Relaxed surfaces of Ca32MoTi7N32 (P1)

Miller indices refer to the conventional cell with roughly a = 11.6 Å, b = 11.2 Å, c = 11.2 Å, alpha = 68.4°, beta = 83.7°, gamma = 117.7°. A slab's termination, or an adsorbate's site, needn't be the most stable one. Unless it was free, the lattice is the bulk crystal's, which may come from another functional.

A (1-10) slab (64 Ca, 2 Mo, 64 N and 14 Ti atoms, net moment 0.1 μB), relaxed in PBEsol with the first 76 atoms held:
144
Lattice="11.152 0 0 5.3521 10.4418 0 0 0 33.6254" pbc="T T F"
Ca 3.033 3.578 11.832
Ca 11.286 8.839 11.799
Ca 8.731 1.008 12.27
Ca 5.789 6.132 12.268
N 9.909 3.179 12.76
Ca 11.569 5.147 12.798
N 6.967 8.418 12.795
Ca 8.723 10.411 12.786
N 6.467 0.913 12.92
N 3.517 6.17 12.95
Ca 6.032 3.184 13.396
Ca 14.276 8.436 13.38
Ca 11.845 1.88 13.485
Ca 8.963 7.057 13.503
N 7.554 5.04 13.564
N 15.863 10.26 13.558
N 10.334 8.944 14.04
N 2.053 3.744 14.057
Ti 9.084 4.081 14.295
Mo 6.2 9.296 14.295
Ti 11.526 10.369 14.547
Ti 3.241 5.162 14.569
N 1.964 0.277 14.83
N 10.271 5.512 14.803
Ca 3.406 2.195 15.349
N 4.783 4.19 15.28
N 13.068 9.417 15.278
Ca 11.655 7.381 15.367
Ca 9.222 0.811 15.496
Ca 6.338 5.947 15.466
N 5.885 8.258 15.82
N 8.771 3.084 15.917
N 5.331 0.816 16.088
Ca 11.914 4.081 16.059
N 13.586 6.057 16.114
Ca 9.091 9.314 16.08
Ca 6.495 2.984 16.585
Ca 14.729 8.207 16.579
Ca 9.309 5.649 17.041
Ca 1.09 0.514 17.113
N 2.271 2.605 17.527
N 10.521 7.829 17.521
Ca 3.907 4.558 17.56
Ca 12.17 9.78 17.569
N 9.949 0.343 17.705
N 7.009 5.593 17.723
Ca 9.506 2.647 18.15
Ca 6.62 7.878 18.146
Ca 4.194 1.254 18.264
N 11.042 4.439 18.346
Ca 12.433 6.468 18.259
N 8.149 9.668 18.32
N 5.57 3.115 18.821
N 13.819 8.345 18.809
Ti 12.587 3.489 19.062
Ti 9.695 8.712 19.056
Ti 6.74 4.558 19.332
Ti 15.005 9.771 19.326
N 2.614 4.922 19.571
N 10.874 10.14 19.576
N 5.389 8.808 20.044
Ca 6.897 1.573 20.14
N 8.278 3.601 20.063
Ca 4 6.787 20.127
Ca 9.806 5.417 20.233
Ca 1.569 0.172 20.252
N 12.337 2.475 20.686
N 9.427 7.725 20.692
Ca 4.248 3.499 20.774
Ca 12.527 8.703 20.82
N 8.825 0.22 20.865
N 5.912 5.418 20.878
Ca 10.026 2.415 21.329
Ca 7.126 7.596 21.363
Ca 12.824 5.026 21.8
Ca 9.881 10.15 21.798
Ca 5.404 2.011 7.551
Ca 13.667 7.234 7.555
Ca 11.056 0.178 8.05
Ca 8.139 5.398 8.08
N 6.612 3.705 8.344
N 14.881 8.943 8.317
Ca 8.462 2.377 8.59
Ca 5.553 7.587 8.597
Ca 10.752 9.192 8.635
Ca 2.493 3.975 8.658
N 6.907 0.475 8.831
N 4.006 5.699 8.828
N 3.571 1.953 8.878
N 11.842 7.197 8.885
N 9.759 4.4 9.289
N 6.852 9.61 9.307
Ti 5.558 4.717 9.568
Ti 13.828 9.946 9.553
Ti 2.736 0.571 9.903
N 9.741 0.938 9.929
Ti 10.995 5.802 9.896
N 6.817 6.154 9.966
Ca 11.079 2.776 10.542
Ca 8.201 7.969 10.516
Ca 5.615 1.541 10.564
N 12.451 4.742 10.626
Ca 13.859 6.749 10.583
N 9.541 9.964 10.638
Ca 5.48 9.891 11.19
N 5.369 3.853 11.294
Ca 8.419 4.654 11.261
N 13.685 9.094 11.287
N 1.855 1.333 11.493
N 10.088 6.586 11.453
N 5.702 2.066 22.226
N 13.99 7.217 22.215
N 10.487 4.78 22.335
Ca 7.503 4.04 22.356
Ca 15.686 9.201 22.357
N 7.589 10.037 22.377
Ca 1.878 1.88 23.004
N 3.429 3.844 23.035
N 11.653 9.127 23.013
Ca 7.708 0.628 23.073
Ca 4.756 5.92 23.075
Ca 10.241 7.081 23.093
N 9.02 2.497 23.672
Mo 4.867 2.844 23.722
N 6.136 7.692 23.678
Ti 13.103 8.065 23.748
Ti 10.283 3.928 24.039
Ti 7.381 9.145 24.067
N 6.059 4.161 24.331
N 14.351 9.465 24.316
N 11.863 2.984 24.792
N 12.197 6.759 24.826
N 8.935 8.194 24.837
N 4.183 1.548 24.866
Ca 10.269 1.053 25.047
Ca 10.529 9.831 25.002
Ca 13.278 4.791 25.056
Ca 7.369 6.325 25.105
N 9.189 4.967 25.223
N 6.349 10.204 25.267
Ca 7.757 3.233 25.59
Ca 4.791 8.485 25.576
Ca 2.169 1.465 26.07
Ca 10.377 6.631 26.139

A (1-10) slab (64 Ca, 2 Mo, 64 N and 14 Ti atoms, net moment 0.1 μB), relaxed in PBEsol with the first 75 atoms held:
144
Lattice="11.152 0 0 5.3521 10.4418 0 0 0 33.6456" pbc="T T F"
Ca 6.495 2.984 11.827
Ca 14.729 8.207 11.821
Ca 9.309 5.649 12.283
Ca 1.09 0.514 12.356
N 2.271 2.605 12.769
Ca 3.907 4.558 12.802
N 10.521 7.829 12.763
Ca 12.17 9.78 12.812
N 9.949 0.343 12.947
N 7.009 5.593 12.965
Ca 9.506 2.647 13.392
Ca 6.62 7.878 13.388
Ca 4.194 1.254 13.507
Ca 12.433 6.468 13.501
N 11.042 4.439 13.588
N 8.149 9.668 13.562
N 5.57 3.115 14.063
N 13.819 8.345 14.051
Ti 12.587 3.489 14.304
Ti 9.695 8.712 14.298
Ti 6.74 4.558 14.574
Ti 15.005 9.771 14.569
N 2.614 4.922 14.814
N 10.874 10.14 14.818
N 8.278 3.601 15.305
N 5.389 8.808 15.286
Ca 6.897 1.573 15.382
Ca 4 6.787 15.369
Ca 1.569 0.172 15.495
Ca 9.806 5.417 15.475
N 12.337 2.475 15.929
N 9.427 7.725 15.934
Ca 4.248 3.499 16.016
N 8.825 0.22 16.107
N 5.912 5.418 16.12
Ca 12.527 8.703 16.063
Ca 10.026 2.415 16.572
Ca 7.126 7.596 16.605
Ca 12.824 5.026 17.043
Ca 9.881 10.15 17.041
N 14.002 7.197 17.533
N 5.708 1.994 17.568
Ca 7.463 3.987 17.559
Ca 15.662 9.165 17.571
N 10.56 4.931 17.694
N 7.609 10.188 17.723
Ca 1.864 2.013 18.153
Ca 10.124 7.202 18.169
Ca 7.703 0.634 18.276
N 3.452 3.836 18.331
Ca 4.786 5.898 18.258
N 11.646 9.058 18.337
N 9.075 2.52 18.813
N 6.146 7.762 18.83
Mo 4.94 2.872 19.068
Ti 13.176 8.1 19.069
Ti 10.266 3.945 19.32
Ti 7.333 9.18 19.342
N 6.057 4.295 19.603
N 14.363 9.53 19.577
Ca 10.395 0.957 20.14
N 11.808 2.993 20.051
Ca 7.499 6.213 20.122
N 8.876 8.208 20.053
Ca 10.431 9.965 20.239
Ca 13.315 4.829 20.269
N 4.626 1.834 20.593
N 12.863 7.102 20.69
Ca 4.855 8.099 20.832
Ca 7.832 2.89 20.853
N 9.423 4.834 20.861
N 6.526 10.075 20.887
Ca 2.317 1.783 21.352
Ca 10.587 7.002 21.358
Ca 13.401 9.667 21.814
Ca 8.893 1.453 7.485
Ca 5.979 6.575 7.55
Ca 8.847 10.037 7.998
Ca 11.61 4.822 8.079
N 7.166 8.372 8.33
N 10.119 3.06 8.386
Ca 12.025 1.852 8.548
Ca 5.992 3.317 8.639
Ca 9.053 6.992 8.616
Ca 14.208 8.56 8.624
N 7.481 5.109 8.822
N 7.132 1.335 8.854
N 4.188 6.603 8.884
N 15.835 10.253 8.862
N 2.078 3.801 9.302
N 10.334 9.023 9.295
Ti 9.042 4.116 9.581
Mo 6.196 9.366 9.571
N 2.054 0.319 9.934
Ti 3.326 5.205 9.891
N 10.293 5.559 9.949
Ti 11.606 10.416 9.881
Ca 9.098 0.965 10.576
Ca 3.44 2.194 10.551
N 4.782 4.14 10.614
Ca 6.197 6.077 10.602
Ca 11.673 7.382 10.561
N 13.056 9.362 10.607
N 5.963 8.483 11.199
N 8.825 3.267 11.282
Ca 11.905 4.077 11.277
Ca 9.102 9.303 11.311
N 5.348 0.764 11.428
N 13.597 5.988 11.442
Ca 5.138 4.536 22.093
N 6.35 6.693 22.143
N 9.233 1.442 22.195
N 2.799 4.144 22.332
Ca 10.941 3.379 22.382
Ca 8.017 8.592 22.37
N 11.051 9.418 22.365
N 6.895 3.275 23.016
Ca 13.686 6.518 23.025
N 15.129 8.483 23.022
Ca 11.157 0.025 23.087
Ca 5.522 1.247 23.138
Ca 8.268 5.265 23.091
N 1.367 1.863 23.689
N 9.624 7.082 23.687
Ti 5.448 7.425 23.717
Ti 8.357 2.235 23.757
Ti 2.638 3.294 24.068
Ti 10.871 8.517 24.073
N 9.589 3.639 24.347
N 6.678 8.819 24.344
N 4.653 5.901 24.601
N 7.468 0.89 24.807
N 4.19 2.304 24.815
N 12.446 7.554 24.802
Ca 2.631 0.409 25.028
Ca 13.914 9.314 24.975
Ca 5.771 3.955 25.094
Ca 10.899 5.657 25.058
N 12.737 4.314 25.289
N 9.82 9.51 25.318
Ca 11.21 2.623 25.551
Ca 8.291 7.821 25.557
Ca 14.007 5.992 26.005
Ca 5.65 0.75 26.147

A (011) slab (64 Ca, 2 Mo, 64 N and 14 Ti atoms, net moment 0.3 μB), relaxed in PBEsol with the first 72 atoms held:
144
Lattice="11.5622 0 0 5.1694 10.7678 0 0 0 32.0733" pbc="T T F"
Ca 3.044 5.177 11.938
Ca 5.633 10.57 11.922
Ca 8.565 3.131 12.1
Ca 11.194 8.524 12.067
N 10.165 1.32 12.159
N 12.735 6.7 12.162
N 6.792 4.801 12.474
N 9.387 10.148 12.517
Ca 3.031 1.607 12.713
Ca 5.595 6.909 12.675
Ca 10.935 5.354 13.072
Ca 13.528 10.726 13.066
N 6.677 1.783 13.205
N 9.239 7.218 13.194
N 3.898 3.638 13.532
N 6.538 8.942 13.483
Ti 5.823 3.513 13.568
Mo 8.406 8.882 13.578
Ti 13.244 7.226 13.945
N 1.03 1.723 13.98
Ti 10.66 1.826 13.95
N 3.612 7.157 13.968
N 9.796 3.551 14.306
N 12.357 8.931 14.291
Ca 5.569 0.012 14.469
Ca 8.116 5.362 14.471
Ca 1.895 3.78 14.829
Ca 4.49 9.162 14.843
N 9.7 0.526 15.04
N 12.276 5.933 15.045
N 8.877 9.435 15.318
Ca 7.92 2.2 15.421
N 6.328 4.017 15.357
Ca 10.545 7.578 15.478
Ca 1.862 0.253 15.649
Ca 4.456 5.568 15.555
Ca 10.764 4.568 16.429
Ca 13.299 9.937 16.424
Ca 4.678 2.537 16.544
N 6.281 0.745 16.616
N 8.871 6.091 16.623
Ca 7.259 7.893 16.619
N 2.896 4.209 16.932
N 5.508 9.585 16.93
Ca 13.311 6.374 17.142
Ca 10.699 0.972 17.151
Ca 7.053 4.737 17.522
Ca 9.672 10.136 17.533
N 2.811 1.189 17.689
N 5.403 6.574 17.687
Ti 1.947 2.912 18.035
N 11.579 2.99 18.042
Ti 4.538 8.29 18.04
N 14.175 8.402 18.05
N 8.701 1.148 18.415
Ti 6.776 1.243 18.402
N 11.295 6.465 18.427
Ti 9.375 6.589 18.413
N 5.912 2.961 18.78
N 8.507 8.322 18.758
Ca 4.246 4.779 18.91
Ca 6.832 10.163 18.925
Ca 9.563 3.144 19.281
Ca 12.117 8.507 19.28
N 8.411 5.298 19.519
N 10.987 10.697 19.491
N 2.451 3.424 19.82
N 5.032 8.804 19.827
Ca 4.048 1.608 19.877
Ca 6.626 6.99 19.89
Ca 14.659 10.277 19.938
Ca 12.131 4.937 20.016
Ca 4.481 0.66 7.737
Ca 12.274 3.612 7.681
Ca 7.024 6.05 7.716
Ca 14.831 9.006 7.667
N 2.418 1.854 7.834
N 4.977 7.275 7.813
Ca 7.283 2.235 8.115
Ca 9.883 7.584 8.119
N 8.03 0.035 8.155
N 10.649 5.397 8.15
Ca 0.736 0.558 8.633
Ca 3.324 5.941 8.626
N 10.683 2.446 8.924
N 13.256 7.838 8.919
N 7.749 4.255 9.148
Ti 9.721 4.138 9.165
Ti 12.293 9.526 9.17
N 10.324 9.608 9.159
N 4.962 2.241 9.418
N 7.53 7.64 9.399
Ti 2.987 2.444 9.492
Ti 5.555 7.846 9.475
N 2.137 4.187 9.814
N 4.718 9.587 9.83
Ca 9.458 0.611 9.954
Ca 12.051 5.984 9.953
Ca 5.74 4.292 10.333
Ca 8.323 9.679 10.284
N 2.022 1.119 10.639
N 4.592 6.517 10.606
Ca 11.803 2.828 10.979
N 10.201 4.651 10.988
Ca 8.291 6.088 10.986
Ca 14.391 8.208 10.969
N 12.784 10.02 10.987
Ca 5.766 0.766 11.052
Ca 6.775 3.981 20.8
Ca 9.444 9.287 20.848
N 2.445 0.069 20.99
Ca 0.934 1.91 21
N 4.946 5.527 20.982
Ca 14.908 7.316 20.981
N 10.735 3.544 21.433
N 13.139 8.993 21.382
Ca 6.759 0.469 21.676
Ca 9.404 5.759 21.714
Ca 3.21 4.158 21.977
Ca 5.723 9.467 22.035
N 10.534 0.564 22.142
N 7.93 2.481 22.201
N 13.042 5.899 22.201
Mo 9.772 2.276 22.481
Ti 12.176 7.655 22.512
N 10.2 7.852 22.589
Ti 2.941 0.505 22.79
N 7.383 5.904 22.797
Ti 5.455 6.023 22.774
N 4.851 0.571 23.012
N 4.437 7.672 23.074
N 2.084 2.273 23.175
Ca 14.414 9.548 23.334
Ca 11.967 4.194 23.484
N 4.851 4.542 23.805
N 7.138 10.053 23.834
Ca 7.994 7.879 23.857
Ca 7.301 3.896 24.013
N 10.248 2.734 24.16
N 12.775 8.242 24.16
Ca 10.771 9.521 24.315
Ca 0.505 1.051 24.419
Ca 14.415 6.542 24.364
Ca 4.131 2.527 24.518

A (1-11) slab (64 Ca, 2 Mo, 64 N and 14 Ti atoms, net moment 2 μB), relaxed in PBEsol with the first 53 atoms held:
144
Lattice="11.7335 0 0 1.2041 15.1165 0 0 0 27.7368" pbc="T T F"
Ti 5.011 2.119 11.727
N 10.191 3.587 11.656
Ca 7.896 4.137 11.851
Ca 3.725 5.188 11.956
Ca 10.477 6.035 11.964
N 4.362 7.673 12.066
N 9.034 0.521 12.181
N 8.299 12.799 12.188
N 1.237 5.667 12.282
Ca 6.822 7.323 12.422
Ca 1.906 8.088 12.394
Ca 9.387 9.185 12.493
Mo 12.304 11.205 12.625
N 7.114 9.755 12.716
N 2.346 10.6 12.824
Ca 4.712 9.956 12.969
Ca 3.193 12.894 12.953
N 5.472 12.254 13.17
N 12.483 13.039 13.166
Ti 7.276 11.613 13.309
Ca 10.137 13.603 13.394
Ca 11.527 0.386 13.507
Ca 5.975 14.674 13.515
N 5.425 2.036 13.642
N 11.237 10.093 13.687
N 9.379 7.174 13.767
N 2.262 0.032 13.851
Ca 7.927 1.691 13.96
Ca 2.929 2.51 13.97
Ca 10.497 3.597 14.095
Ti 1.646 5.582 14.192
N 8.184 4.116 14.298
N 3.455 4.946 14.345
Ca 5.75 4.304 14.55
Ca 4.233 7.241 14.519
N 6.517 6.598 14.714
N 1.791 7.453 14.763
Ti 8.335 5.979 14.869
Ca 11.235 7.985 14.971
Ca 7.042 9.053 15.083
Ca 2.159 9.848 15.154
N 7.705 11.513 15.219
N 10.409 1.506 15.255
N 0.645 4.386 15.328
N 4.558 9.512 15.414
Ca 5.183 12.003 15.545
Ca 10.139 11.192 15.556
Ca 1.046 13.059 15.679
N 10.458 13.587 15.827
Ti 3.893 15.07 15.765
N 5.707 14.436 15.905
Ca 5.282 1.59 16.074
Ca 8.002 13.787 16.103
Ca 2.847 9.276 7.858
Ca 5.173 11.297 7.929
Ca 12.154 12.044 7.949
N 2.88 11.652 8.074
Ti 8.191 13.182 8.07
Ca 10.66 14.923 8.13
N 9.927 12.695 8.396
N 8.217 15.035 8.458
N 12.802 14.104 8.597
N 2.532 0.198 8.699
Ca 4.737 0.329 8.799
Ca 0.512 1.417 8.767
Ca 7.476 2.209 8.836
Ti 2.894 13.616 8.794
N 7.011 12.12 9.113
N 9.697 1.884 9.179
N 1.008 3.779 9.225
Ca 10.479 4.194 9.194
N 4.777 9.309 9.196
Ca 3.239 3.529 9.254
Ca 6.085 5.378 9.414
Ca 1.365 6.086 9.647
Ti 9.01 7.299 9.606
N 3.866 5.938 9.653
N 10.746 6.702 9.731
Ca 11.514 8.972 9.705
N 2.093 8.422 9.977
N 9.121 9.101 10.135
Ti 3.949 7.802 10.179
Ca 6.854 9.773 10.188
Ca 2.715 10.879 10.333
Ca 9.385 11.567 10.315
N 6.11 3.221 10.472
N 7.889 6.216 10.66
N 3.142 13.204 10.683
N 11.855 11.175 10.826
Ca 12.444 13.875 10.837
Ca 5.778 13.004 10.916
Ca 8.426 14.822 10.932
Ti 10.078 1.747 11.083
N 4.902 0.249 11.176
Ca 2.424 0.475 11.176
N 0.119 1.095 11.271
Ca 0.898 3.407 11.464
N 3.249 2.787 11.588
N 7.582 0.974 16.232
N 2.854 1.831 16.314
Ti 9.366 0.335 16.395
Ca 0.515 2.304 16.483
Ca 8.263 3.405 16.556
Ca 3.041 4.226 16.588
N 8.752 5.865 16.744
N 5.806 3.937 16.841
N 1.07 11.001 16.811
Ca 11.149 5.567 17.049
N 2.801 14.016 17.035
Ca 6.207 6.392 17.086
Ca 2.068 7.438 17.274
N 11.482 7.94 17.335
Ti 4.972 9.376 17.313
N 6.801 8.822 17.42
Ca 9.07 8.148 17.578
Ca 7.535 11.095 17.735
N 5.009 11.274 17.85
Ti 11.643 9.823 17.939
N 9.839 10.547 17.875
N 4.202 7.837 18.217
Ca 2.762 11.741 18.195
N 9.755 0.285 18.312
Ca 10.193 12.997 18.28
N 7.907 13.442 18.348
Ca 5.605 13.554 18.277
N 1.974 5.261 18.412
Ca 7.229 0.67 18.693
Ca 2.999 1.706 18.684
Mo 6.108 3.648 18.674
Ca 1.468 15.056 18.66
N 7.887 3.15 18.842
N 0.734 2.279 18.902
N 5.177 2.106 19.069
Ca 10.074 2.425 19.336
N 10.852 4.757 19.288
Ti 0.842 4.123 19.39
N 6.022 5.425 19.406
Ca 8.6 5.449 19.408
Ca 3.793 6.072 19.603
Ca 6.56 7.961 19.633
N 11.838 9.545 19.743
Ca 11.342 7.301 19.769
N 8.868 7.786 19.837
Ca 9.713 9.905 20.224

A (111) slab (64 Ca, 2 Mo, 64 N and 14 Ti atoms, net moment 2.3 μB), relaxed in PBEsol with the first 54 atoms held:
144
Lattice="12.5225 0 0 -0.3842 15.1595 0 0 0 26.6639" pbc="T T F"
N 10.982 12.182 11.107
N 1.897 10.401 11.188
Ca 0.928 12.664 11.307
Mo 9.125 12.064 11.496
N 8.538 13.893 11.514
Ca 8.517 1.199 11.556
Ca 10.856 14.744 11.576
Ca 6.018 13.872 11.741
N 4.896 11.783 11.789
N 10.778 1.998 11.896
N 0.689 15.006 11.885
Ca 5.44 3.096 12.026
N 6.581 5.207 12.04
Ca 3.339 0.651 12.192
Ca 0.632 2.325 12.204
N 2.98 3.09 12.283
Ti 2.34 4.94 12.28
Ca 10.53 4.342 12.474
N 9.577 6.606 12.608
N 0.421 4.826 12.665
Ca 11.999 7.092 12.758
Ti 7.66 6.506 12.972
N 7.041 8.367 12.953
Ca 9.391 9.069 13.079
Ca 6.584 10.773 13.119
N 3.404 6.231 13.235
Ca 4.575 8.292 13.172
N 8.891 11.597 13.308
N 11.763 9.445 13.356
Ca 3.568 12.735 13.53
N 4.713 14.832 13.451
Ca 1.517 10.246 13.7
Ca 11.339 11.895 13.723
Ti 0.497 14.529 13.742
N 1.115 12.675 13.755
N 8.112 1.031 14.036
Ca 8.684 13.945 13.966
N 11.1 14.413 14.085
Ca 10.539 1.529 14.225
Ti 6.188 0.938 14.416
N 5.575 2.787 14.408
Ca 5.216 5.208 14.375
Ca 7.916 3.551 14.5
Ca 3.151 2.707 14.599
N 1.925 0.67 14.716
N 10.29 3.882 14.814
N 7.47 6.01 14.821
N 3.289 9.213 14.943
Ca 2.128 7.146 14.971
Ca 0.022 4.688 15.107
Ca 9.844 6.333 15.134
N 12.21 7.094 15.229
Ti 11.591 8.948 15.208
Ca 7.221 8.354 15.409
Ca 5.596 3.887 7.293
N 5.913 1.751 7.679
Ca 10.025 5.043 7.691
N 7.688 4.686 7.847
Ca 9.755 8.779 7.803
N 11.139 6.966 7.942
Ti 7.004 6.438 7.972
Ca 2.776 6.076 8.132
Ca 8.057 2.242 8.235
N 5.128 6.287 8.292
N 1.981 8.133 8.422
Ca 4.3 8.737 8.387
Ti -0.009 8.066 8.646
N 11.809 9.865 8.598
Ca 1.694 10.69 8.585
Ca 11.491 12.179 8.701
N 8.092 7.546 9.005
N 4.008 11.024 8.986
N 1.057 13.043 9.027
Ca 3.468 13.537 8.989
Ca 8.193 14.339 9.119
Ti 5.593 0.943 9.307
N 9.807 1.074 9.298
N 5.891 14.194 9.419
Ca 1.301 0.247 9.486
Ca 6.099 11.863 9.46
N 3.684 0.745 9.84
N 0.389 2.532 9.844
Ca 2.763 2.963 9.895
N 10.283 4.305 9.935
Ti 10.96 2.438 10.03
Ca 0.16 5.038 10.093
Ca 10.039 6.776 10.205
Ca 7.832 4.387 10.268
N 2.542 5.354 10.344
N 6.777 2.157 10.378
N 12.31 7.587 10.519
N 8.054 10.942 10.516
Ca 6.942 8.766 10.608
Ca 4.813 6.208 10.747
Ca 2.142 7.885 10.794
N 4.501 8.674 10.785
Ti 3.801 10.514 10.815
Ca 12.028 9.874 10.997
N 6.257 10.635 15.443
N 2.367 4.661 15.479
N 9.669 8.835 15.499
Ca 8.653 11.079 15.713
Ti 4.368 10.518 15.885
N 3.699 12.359 15.867
Ca 6.022 13.15 15.899
Ca 3.377 14.826 15.961
Ca 1.263 12.433 16.148
N 8.386 13.363 16.128
N 0.085 10.286 16.219
N 6.011 0.515 16.343
Ca 10.574 14.228 16.388
Ca 8.395 0.813 16.621
Ca 0.632 1.386 16.611
N 10.762 1.471 16.681
Ti 10.184 3.365 16.662
Ca 5.817 2.853 16.864
N 8.23 3.371 16.885
N 4.907 5.204 16.946
Mo 3.04 5.002 17.128
Ca 7.254 5.629 17.198
Ca 2.007 9.225 17.205
N 11.611 4.464 17.452
N 2.367 6.761 17.499
Ca -0.049 6.579 17.557
N 7.059 7.964 17.689
N 4.15 10.028 17.724
N -0.313 13.362 17.698
Ca 4.735 7.635 17.792
Ca 9.177 8.757 17.939
Ti 8.163 12.962 18.024
Ca 6.49 10.363 18.144
N 8.967 11.117 18.061
Ca 11.322 11.27 18.053
N 2.575 3.508 18.197
N 6.251 12.78 18.213
N 2.535 14.44 18.158
Ca 3.887 12.377 18.283
N 8.443 14.736 18.674
Ti 0.79 14.362 18.792
Ca 6.131 14.952 18.81
Ca 10.718 0.745 18.982
N 0.645 1.033 18.994
Ca 0.448 3.464 18.971
Ca 3.012 1.461 19.122
